Relaxed point defects in GeMnFe2 (P21/m)

Each is one defect in a periodic cell, named by the atoms that it adds and removes. Nearby atoms may have rearranged, and its site needn't be the most stable one. Unless it was free, the lattice is the bulk crystal's, which may come from another functional.

One interstitial H atom (Fe8Ge4HMn4, net moment 33.5 μB), relaxed in r2SCAN with the lattice free:
17
Lattice="-2.7961 0.0019 4.6913 -2.2725 -4.2103 -4.7364 2.3514 -4.3039 4.7817" pbc="T T T"
Ge -2.558 -3.194 -1.67
Fe -1.071 -5.336 -0.677
H -0.053 -2.162 -0.042
Fe -4.105 -3.196 0.548
Fe -1.431 -7.463 0.633
Fe -1.468 -3.221 0.622
Ge -2.617 -5.337 1.541
Mn -0.055 -5.375 1.703
Mn -0.091 -1.104 1.67
Mn -2.812 -3.217 2.938
Mn -2.769 -7.46 2.951
Ge -0.239 -3.236 3.089
Fe -1.393 -5.373 4.021
Fe -1.435 -1.1 3.986
Fe 1.195 -5.323 4.051
Fe -1.747 -3.302 5.339
Ge -0.312 -5.389 6.301
